Relaxed point defects in Y2BrF5 (P21/c)

Each is one defect in a periodic cell, named by the atoms that it adds and removes. Nearby atoms may have rearranged, and its site needn't be the most stable one. Unless it was free, the lattice is the bulk crystal's, which may come from another functional.

One Br vacancy (Br15F80Y32, charge +1), loosely relaxed in r2SCAN+rVV10:
127
Lattice="0.0197 8.3577 -6.5458 0.0197 -8.3577 -6.5458 -17.2972 0 -0.1014" pbc="T T T"
Br -10.177 -0.091 -11.101
F -13.299 -0.31 -11.009
F -2.915 -0.368 -10.93
F -0.408 -0.442 -10.888
Y -5.109 0.175 -10.776
Y -15.572 0.277 -10.785
F -12.3 -2.341 -10.021
F -1.697 1.783 -9.952
F -1.694 -2.395 -9.946
F -15.489 -1.762 -9.784
F -12.001 1.927 -9.755
F -15.577 2.406 -9.802
F -4.976 -1.871 -9.74
F -4.96 2.302 -9.747
Y -1.7 -4.445 -8.959
Y -12.168 -0.258 -9.048
Y -1.713 -0.263 -8.952
Y -1.724 3.912 -8.963
Y -12.253 4.118 -8.959
Y -12.129 -4.381 -8.924
F -16.813 -3.716 -8.851
F -16.866 4.649 -8.861
F -14.283 -3.76 -8.774
F -3.908 -3.829 -8.769
F -3.921 0.345 -8.76
F -16.822 0.436 -8.839
F -14.293 0.436 -8.838
F -3.925 4.524 -8.765
F -14.397 4.552 -8.823
Br -7.062 -4.122 -8.665
Br -7.096 0.096 -8.663
Br -7.089 4.229 -8.658
Br -10.192 -6.24 -7.755
Br -10.202 -2.093 -7.839
Br -10.183 6.324 -7.848
F -13.337 -5.958 -7.672
F -2.919 -5.893 -7.67
F -2.921 -1.714 -7.662
F -13.363 2.52 -7.661
F -2.923 2.468 -7.663
F -13.281 6.478 -7.72
F -2.924 6.641 -7.66
F -0.404 -5.815 -7.631
F -13.305 -1.618 -7.611
F -0.41 -1.638 -7.617
F -0.42 2.544 -7.632
F -0.418 6.733 -7.61
Y -15.556 -6.549 -7.516
Y -5.116 -6.429 -7.507
Y -15.563 -2.354 -7.496
Y -5.114 -2.257 -7.502
Y -15.578 1.842 -7.526
Y -5.114 1.928 -7.504
Y -15.594 6.007 -7.513
Y -5.121 6.107 -7.503
F -11.883 0.524 -7.002
F -1.715 -8.044 -6.675
F -12.304 -4.001 -6.684
F -1.707 -3.864 -6.68
F -1.713 0.314 -6.677
F -12.061 4.261 -6.722
F -1.702 4.496 -6.673
F -15.553 -4.495 -6.527
F -4.962 -4.385 -6.474
F -15.524 -0.302 -6.528
F -4.98 -0.206 -6.476
F -15.571 3.889 -6.523
F -4.969 3.975 -6.471
F -15.514 8.045 -6.53
F -4.981 8.151 -6.469
Y -1.725 -5.996 -5.694
Y -12.103 -1.969 -5.694
Y -1.726 -1.816 -5.685
Y -1.722 2.366 -5.687
Y -12.129 6.392 -5.715
Y -1.725 6.542 -5.679
F -16.846 -6.722 -5.589
Y -12.155 -6.161 -5.639
F -16.834 -2.521 -5.577
F -16.86 1.631 -5.585
Y -12.242 2.21 -5.596
F -16.829 5.847 -5.557
F -14.308 5.879 -5.55
F -14.339 -6.65 -5.512
F -3.925 -6.61 -5.496
F -14.303 -2.505 -5.526
F -3.927 -2.424 -5.487
F -14.392 1.749 -5.53
F -3.926 1.752 -5.492
F -3.927 5.933 -5.485
Br -7.069 -6.329 -5.395
Br -7.084 -2.161 -5.391
Br -7.071 2.016 -5.398
Br -7.081 6.193 -5.383
F -13.264 -0.245 -4.621
Br -10.193 -0.064 -4.564
Br -10.227 -4.229 -4.464
Br -10.178 3.986 -4.508
F -13.361 -4.62 -4.376
F -0.44 -4.62 -4.367
F -2.941 -4.55 -4.394
F -2.933 -0.364 -4.39
F -13.351 3.834 -4.43
F -2.923 3.814 -4.391
Y -15.607 -3.916 -4.257
F -0.426 -0.452 -4.347
F -0.407 3.731 -4.347
Y -5.133 -4.01 -4.235
Y -5.126 0.167 -4.233
Y -15.586 0.262 -4.25
Y -5.122 4.35 -4.229
Y -15.568 4.461 -4.226
F -12.401 -2.254 -3.486
F -1.731 -2.394 -3.404
F -1.715 1.783 -3.406
F -12.341 1.872 -3.396
F -15.545 -1.78 -3.27
F -4.993 -1.879 -3.198
F -4.979 2.299 -3.205
F -15.524 2.405 -3.232
Y -1.734 -0.264 -2.412
Y -12.156 -0.172 -2.421
F -14.324 0.315 -2.303
F -16.841 0.444 -2.308
F -3.937 0.341 -2.214
Br -7.09 0.08 -2.12
F -12.333 0.149 -0.191

One Br vacancy (Br15F80Y32, charge -1), loosely relaxed in r2SCAN+rVV10:
127
Lattice="0.0197 8.3577 -6.5458 0.0197 -8.3577 -6.5458 -17.2972 0 -0.1014" pbc="T T T"
Br -10.176 -0.014 -11.072
F -13.33 -0.347 -10.968
F -2.898 -0.376 -10.936
F -0.394 -0.448 -10.897
Y -5.082 0.169 -10.77
Y -15.502 0.27 -10.778
F -12.24 -2.358 -10.035
F -1.697 -2.402 -9.95
F -12.367 1.898 -10.045
F -1.702 1.778 -9.946
F -15.549 -1.781 -9.796
F -15.546 2.397 -9.8
F -4.94 -1.879 -9.74
F -4.938 2.3 -9.742
Y -12.115 -4.37 -9.024
Y -1.668 -4.45 -8.956
Y -1.677 -0.278 -8.963
Y -1.677 3.907 -8.961
Y -12.083 -0.008 -8.874
F -16.85 0.453 -8.855
Y -12.092 3.895 -8.912
F -14.315 -3.801 -8.818
F -3.891 -3.835 -8.759
F -16.826 -3.729 -8.846
F -3.894 0.342 -8.76
F -14.352 0.367 -8.787
F -3.894 4.525 -8.762
F -16.837 4.624 -8.844
F -14.325 4.568 -8.819
Br -7.043 -4.106 -8.664
Br -7.043 0.085 -8.663
Br -7.047 4.242 -8.658
Br -10.14 -6.18 -7.816
Br -10.174 -1.993 -7.801
Br -10.166 6.394 -7.755
F -13.337 -5.904 -7.712
F -2.904 -5.892 -7.659
F -13.328 -1.741 -7.7
F -2.906 -1.717 -7.661
F -13.475 2.46 -7.708
F -2.922 2.469 -7.659
F -13.349 6.648 -7.704
F -2.907 6.643 -7.662
F -0.402 -5.816 -7.617
F -0.403 -1.643 -7.625
F -0.43 2.536 -7.617
F -0.402 6.715 -7.624
Y -15.527 -6.538 -7.508
Y -5.084 -6.438 -7.498
Y -15.51 -2.357 -7.518
Y -5.089 -2.259 -7.498
Y -15.577 1.802 -7.495
Y -5.102 1.921 -7.5
Y -15.521 5.988 -7.513
Y -5.092 6.097 -7.497
F -12.242 -3.962 -6.754
F -12.283 -8.118 -6.737
F -1.704 -8.046 -6.678
F -1.707 -3.869 -6.674
F -1.707 0.311 -6.677
F -12.336 4.444 -6.721
F -1.712 4.491 -6.673
F -12.332 0.18 -6.643
F -15.539 -4.487 -6.526
F -4.945 -4.389 -6.468
F -15.58 -0.322 -6.512
F -4.95 -0.211 -6.469
F -15.576 3.867 -6.512
F -4.95 3.969 -6.466
F -15.551 8.045 -6.522
F -4.946 8.148 -6.469
Y -12.103 2.273 -5.828
Y -12.133 -6.077 -5.71
Y -1.677 -5.997 -5.684
Y -12.135 -1.943 -5.678
Y -1.675 -1.818 -5.689
Y -1.698 2.365 -5.681
Y -12.145 6.47 -5.672
Y -1.678 6.543 -5.688
F -16.838 -6.722 -5.574
F -16.841 -2.552 -5.578
F -16.869 1.633 -5.558
F -16.846 5.818 -5.573
F -14.336 -6.643 -5.545
F -3.897 -6.613 -5.486
F -14.343 -2.452 -5.534
F -3.9 -2.431 -5.486
F -14.358 1.692 -5.538
F -3.908 1.746 -5.485
F -14.346 5.902 -5.532
F -3.901 5.925 -5.487
Br -7.03 -6.339 -5.393
Br -7.048 -2.168 -5.38
Br -7.034 2.01 -5.391
Br -7.049 6.202 -5.376
Br -10.152 4.072 -4.582
F -13.345 -4.496 -4.481
Br -10.161 -4.314 -4.488
Br -10.164 -0.094 -4.54
F -2.919 -4.555 -4.389
F -13.363 -0.382 -4.396
F -2.914 -0.373 -4.391
F -13.364 3.809 -4.448
F -2.922 3.803 -4.383
F -0.414 -4.631 -4.346
F -0.412 -0.459 -4.342
F -0.421 3.733 -4.346
Y -5.102 -4.01 -4.226
Y -15.526 -3.909 -4.232
Y -5.1 0.169 -4.227
Y -15.534 0.275 -4.231
Y -5.102 4.349 -4.225
Y -15.533 4.447 -4.24
F -12.256 1.862 -3.45
F -1.72 -2.403 -3.404
F -12.219 -2.298 -3.437
F -1.717 1.778 -3.398
F -4.961 -1.879 -3.195
F -15.57 -1.775 -3.243
F -4.958 2.3 -3.194
F -15.568 2.404 -3.242
Y -1.69 -0.275 -2.414
Y -12.134 -0.178 -2.439
F -14.344 0.391 -2.258
F -16.854 0.456 -2.298
F -3.908 0.343 -2.216
Br -7.047 0.077 -2.114

One Br vacancy (Br15F80Y32, atomic moments summing to 0.5 μB), relaxed in r2SCAN+rVV10:
127
Lattice="0.0197 8.3577 -6.5458 0.0197 -8.3577 -6.5458 -17.2972 0 -0.1014" pbc="T T T"
Br -10.179 -0.088 -11.073
F -13.335 -0.326 -10.994
F -2.907 -0.373 -10.933
F -0.409 -0.446 -10.895
Y -5.09 0.171 -10.774
Y -15.561 0.271 -10.788
F -12.314 -2.319 -10.01
F -1.697 -2.398 -9.947
F -1.702 1.78 -9.949
F -12.191 1.861 -9.925
F -15.536 -1.775 -9.784
F -15.556 2.396 -9.796
F -4.957 -1.874 -9.739
F -4.945 2.3 -9.745
Y -12.146 -4.379 -8.972
Y -1.686 -4.45 -8.96
Y -1.695 -0.271 -8.957
Y -12.18 -0.223 -8.996
Y -1.694 3.909 -8.962
Y -12.152 4.001 -8.92
F -14.324 -3.798 -8.79
F -3.899 -3.833 -8.764
F -16.833 -3.727 -8.845
F -3.907 0.341 -8.759
F -16.845 0.447 -8.848
F -14.341 0.376 -8.818
F -3.904 4.524 -8.764
F -16.847 4.635 -8.849
F -14.351 4.556 -8.802
Br -7.051 -4.11 -8.659
Br -7.069 0.089 -8.66
Br -7.057 4.237 -8.655
Br -10.187 -6.195 -7.791
Br -10.201 -2.057 -7.831
Br -10.206 6.313 -7.81
F -13.339 -5.933 -7.702
F -2.91 -5.892 -7.664
F -13.349 -1.722 -7.675
F -2.913 -1.717 -7.66
F -13.389 2.444 -7.718
F -2.918 2.466 -7.663
F -13.357 6.626 -7.716
F -2.913 6.642 -7.662
F -0.408 -5.818 -7.625
F -0.411 -1.64 -7.617
F -0.42 2.541 -7.624
F -0.412 6.723 -7.62
Y -15.551 -6.541 -7.515
Y -5.094 -6.434 -7.503
Y -15.559 -2.369 -7.499
Y -5.095 -2.257 -7.5
Y -15.574 1.819 -7.512
Y -5.101 1.926 -7.503
Y -15.562 5.996 -7.51
Y -5.098 6.102 -7.501
F -12.176 0.259 -6.8
F -12.283 -8.148 -6.734
F -1.71 -8.045 -6.676
F -12.289 -3.977 -6.709
F -1.705 -3.867 -6.676
F -1.712 0.312 -6.676
F -12.382 4.425 -6.7
F -1.708 4.492 -6.676
F -15.552 -4.496 -6.516
F -4.953 -4.387 -6.471
F -15.551 -0.319 -6.522
F -4.964 -0.207 -6.472
F -15.564 3.872 -6.515
F -4.957 3.972 -6.47
F -15.548 8.051 -6.528
F -4.96 8.151 -6.47
Y -12.152 -6.11 -5.669
Y -1.697 -5.995 -5.688
Y -12.139 -1.926 -5.693
Y -1.697 -1.817 -5.684
Y -12.17 2.288 -5.749
Y -1.704 2.364 -5.686
Y -12.17 6.447 -5.707
Y -1.703 6.542 -5.686
F -16.847 -6.721 -5.58
F -16.84 -2.54 -5.569
F -16.858 1.633 -5.577
F -14.358 1.712 -5.554
F -16.851 5.826 -5.568
F -14.342 -6.648 -5.531
F -3.909 -6.609 -5.49
F -14.326 -2.487 -5.526
F -3.911 -2.427 -5.486
F -3.914 1.75 -5.489
F -14.355 5.91 -5.527
F -3.913 5.93 -5.487
Br -7.058 -6.332 -5.39
Br -7.063 -2.164 -5.387
Br -7.065 2.023 -5.387
Br -7.063 6.199 -5.386
Br -10.21 4.107 -4.576
Br -10.191 -4.291 -4.479
F -13.336 -0.327 -4.486
Br -10.178 -0.091 -4.547
F -13.354 -4.573 -4.404
F -0.42 -4.629 -4.35
F -2.923 -4.55 -4.392
F -2.921 -0.369 -4.39
F -13.374 3.82 -4.419
F -2.921 3.809 -4.389
F -0.419 -0.453 -4.347
F -0.419 3.729 -4.348
Y -5.108 -4.011 -4.23
Y -15.56 -3.912 -4.231
Y -5.106 0.169 -4.23
Y -15.562 0.273 -4.245
Y -5.106 4.349 -4.228
Y -15.565 4.455 -4.233
F -12.305 -2.289 -3.463
F -12.273 1.874 -3.458
F -1.721 -2.398 -3.403
F -1.719 1.78 -3.403
F -15.555 -1.775 -3.252
F -4.974 -1.879 -3.197
F -4.967 2.299 -3.2
F -15.559 2.405 -3.248
Y -1.706 -0.269 -2.413
Y -12.162 -0.168 -2.441
F -14.341 0.38 -2.287
F -16.849 0.451 -2.305
F -3.919 0.342 -2.215
Br -7.072 0.073 -2.114
